Relaxed point defects in BSb (F-43m)

Each is one defect in a periodic cell, named by the atoms that it adds and removes. Nearby atoms may have rearranged, and its site needn't be the most stable one. Unless it was free, the lattice is the bulk crystal's, which may come from another functional.

One interstitial H atom (B27HSb27, charge +1), loosely relaxed in r2SCAN+rVV10:
55
Lattice="-7.8519 0 7.8519 0 7.8519 7.8519 -7.8519 7.8519 0" pbc="T T T"
B -2.66 5.26 2.654
B -5.22 7.814 2.667
Sb -3.941 3.918 3.938
Sb -6.549 6.508 3.949
Sb -9.136 9.129 3.9
B -7.838 7.845 5.236
B -10.431 10.465 5.194
B -5.239 10.469 5.244
B -5.246 5.203 5.265
B -0.032 5.252 5.271
B -2.632 7.84 5.263
Sb -9.159 6.529 6.53
Sb -11.727 9.135 6.497
Sb -6.538 9.158 6.548
Sb -6.565 3.899 6.562
Sb -3.943 6.526 6.56
Sb -9.167 11.762 6.558
B -10.453 7.841 7.849
B -0.038 7.815 7.84
B -13.05 10.43 7.813
B -7.861 5.232 7.868
B -5.249 7.835 7.86
B -7.856 10.45 7.857
B -2.637 10.46 7.868
B -10.49 13.057 7.858
B -5.246 13.08 7.865
Sb -14.235 8.944 9.012
Sb -11.77 6.536 9.15
Sb -9.25 3.996 9.155
Sb -6.55 6.536 9.179
Sb -3.945 9.149 9.165
Sb -9.169 9.159 9.172
Sb -11.788 11.749 9.172
Sb -6.549 11.758 9.165
Sb -9.173 14.359 9.165
H -7.118 2.759 9.631
B -2.613 7.844 10.449
B -7.931 2.792 10.537
B -7.864 7.843 10.475
B -10.477 10.457 10.485
B -5.24 10.457 10.477
B -13.092 13.073 10.477
B -7.85 13.068 10.472
Sb -9.175 6.556 11.794
Sb -11.777 9.16 11.8
Sb -6.551 9.15 11.777
Sb -9.16 11.767 11.784
Sb -11.771 14.39 11.769
Sb -14.394 11.836 11.85
B -5.233 7.844 13.076
B -7.858 10.45 13.091
B -10.478 13.073 13.083
Sb -9.174 9.168 14.405
Sb -11.786 11.78 14.407
Sb -14.386 14.383 14.387

One interstitial H atom (B27HSb27, charge -1), relaxed in r2SCAN+rVV10:
55
Lattice="-7.8519 0 7.8519 0 7.8519 7.8519 -7.8519 7.8519 0" pbc="T T T"
B -5.224 7.821 2.604
Sb -3.917 3.914 3.917
Sb -6.532 6.524 3.915
Sb -9.145 9.149 3.922
B -5.226 5.215 5.231
B -13.073 7.85 5.223
B -7.838 7.834 5.231
B -2.605 7.83 5.229
B -10.457 10.458 5.228
B -10.429 5.27 5.27
B -5.269 10.447 5.273
Sb -6.538 3.91 6.541
Sb -3.91 6.526 6.537
Sb -11.753 9.143 6.543
Sb -9.134 11.755 6.541
Sb -9.157 6.563 6.557
Sb -6.557 9.153 6.558
B -13.074 5.225 7.849
B -7.838 5.236 7.844
B -5.228 7.836 7.84
B -7.84 10.422 7.842
B -13.072 10.45 7.842
B -10.453 13.059 7.836
B -10.428 7.855 7.856
Sb -9.148 3.923 9.145
Sb -11.749 6.541 9.142
Sb -11.806 11.806 9.132
Sb -6.536 11.755 9.135
Sb -9.15 14.375 9.15
Sb -6.556 6.568 9.161
Sb -3.918 9.146 9.151
Sb -14.382 9.152 9.16
Sb -9.202 9.233 9.192
B -5.27 5.271 10.428
B -7.863 7.861 10.428
B -10.457 5.221 10.463
B -15.697 10.462 10.463
B -5.228 10.455 10.459
B -7.829 13.064 10.45
B -10.454 15.693 10.459
B -10.963 10.941 10.974
H -11.67 11.606 11.693
Sb -9.143 6.547 11.755
Sb -11.837 9.116 11.835
Sb -6.543 9.14 11.756
Sb -14.382 11.776 11.769
Sb -9.123 11.814 11.812
Sb -11.767 14.388 11.767
B -7.852 5.221 13.072
B -7.839 10.449 13.076
Sb -9.152 9.149 14.39
Sb -11.767 11.778 14.384
Sb -14.383 14.383 14.379
B -10.464 10.458 15.696
B -15.689 15.688 15.698

One interstitial H atom (B64HSb64, atomic moments summing to 0.5 μB), relaxed in r2SCAN+rVV10:
129
Lattice="-10.4693 0 10.4693 0 10.4693 10.4693 -10.4693 10.4693 0" pbc="T T T"
B -2.613 2.621 0.009
B -2.613 0.01 2.616
B -5.235 2.62 2.619
B -7.851 5.234 2.615
B -2.648 5.266 2.622
B -5.214 7.83 2.625
B -10.466 7.852 2.613
B -7.787 10.407 2.638
B -0.185 2.81 2.8
Sb -3.933 3.934 3.931
Sb -6.544 6.543 3.927
Sb -9.163 9.164 3.923
Sb -11.818 11.794 3.965
B -7.852 2.616 5.234
B -10.466 5.232 5.232
B -5.241 5.238 5.239
B -13.082 7.852 5.229
B -7.854 7.855 5.232
B -2.622 7.859 5.239
B -10.469 10.479 5.229
B -5.237 10.471 5.233
B -7.861 13.09 5.229
B -2.64 2.623 5.256
B -0.006 5.265 5.264
Sb -6.544 3.927 6.542
Sb -9.158 6.543 6.541
Sb -3.929 6.548 6.546
Sb -11.772 9.162 6.537
Sb -6.545 9.164 6.543
Sb -14.394 11.777 6.541
Sb -9.163 11.783 6.542
Sb -11.784 14.403 6.549
B -5.209 2.624 7.827
B -13.083 5.232 7.849
B -0.008 7.829 7.831
B -10.466 7.852 7.848
B -13.08 10.468 7.846
B -7.85 15.698 7.848
B -10.465 2.614 7.85
B -7.854 5.233 7.853
B -2.622 5.238 7.858
B -5.237 7.854 7.855
B -7.854 10.471 7.851
B -2.616 10.471 7.853
B -10.472 13.09 7.852
B -5.234 13.086 7.851
Sb -16.966 11.773 9.113
Sb -9.165 3.926 9.162
Sb -11.773 6.543 9.157
Sb -6.546 6.544 9.163
Sb -14.384 9.157 9.153
Sb -9.163 9.164 9.161
Sb -3.925 9.164 9.163
Sb -11.778 11.78 9.159
Sb -6.544 11.78 9.16
Sb -14.394 14.397 9.161
Sb -9.16 14.396 9.16
Sb -11.779 17.012 9.161
B -7.789 2.634 10.405
B -0.021 10.408 10.404
B -10.471 5.234 10.477
B -5.237 5.233 10.471
B -13.081 7.849 10.466
B -7.854 7.853 10.469
B -15.691 10.462 10.461
B -10.47 10.472 10.469
B -5.235 10.47 10.47
B -13.086 13.086 10.469
B -7.852 13.087 10.469
B -10.468 15.703 10.468
B -5.231 15.698 10.466
B -13.085 18.323 10.472
B -7.845 18.307 10.461
Sb -19.296 11.445 11.444
Sb -11.826 3.979 11.789
Sb -14.398 6.548 11.773
Sb -9.162 6.547 11.779
Sb -16.967 9.116 11.771
Sb -11.776 9.162 11.776
Sb -6.545 9.163 11.778
Sb -14.392 11.776 11.773
Sb -9.16 11.78 11.777
Sb -3.927 11.782 11.778
Sb -17.016 14.396 11.781
Sb -11.776 14.395 11.775
Sb -6.542 14.396 11.777
Sb -14.395 17.013 11.776
Sb -9.157 17.011 11.774
Sb -11.777 19.634 11.78
H -20.414 12.627 12.556
B -7.861 5.233 13.088
B -10.472 7.853 13.088
B -5.233 7.852 13.083
B -13.085 10.468 13.085
B -7.852 10.471 13.087
B -15.703 13.083 13.081
B -10.468 13.086 13.085
B -13.085 15.701 13.083
Sb -11.784 6.554 14.401
Sb -14.394 9.164 14.395
Sb -9.16 9.162 14.393
Sb -17.014 11.784 14.393
Sb -11.776 11.777 14.392
Sb -6.542 11.78 14.394
Sb -19.644 14.447 14.442
Sb -14.393 14.393 14.392
Sb -9.158 14.395 14.392
Sb -17.011 17.012 14.389
Sb -11.775 17.011 14.391
Sb -14.39 19.632 14.388
B -7.85 7.85 15.698
B -10.468 10.468 15.703
B -5.23 10.468 15.697
B -13.085 13.083 15.702
B -15.702 15.701 15.699
Sb -11.778 9.163 17.011
Sb -14.396 11.778 17.012
Sb -9.157 11.775 17.009
Sb -17.011 14.392 17.007
Sb -11.776 14.394 17.01
Sb -19.625 17.017 17.015
Sb -14.391 17.012 17.006
Sb -17.006 19.627 17
B -7.845 10.462 18.308
B -15.699 18.318 18.316
Sb -11.777 11.784 19.63
Sb -14.39 14.393 19.627
Sb -17.005 17.004 19.622
Sb -19.624 19.586 19.584
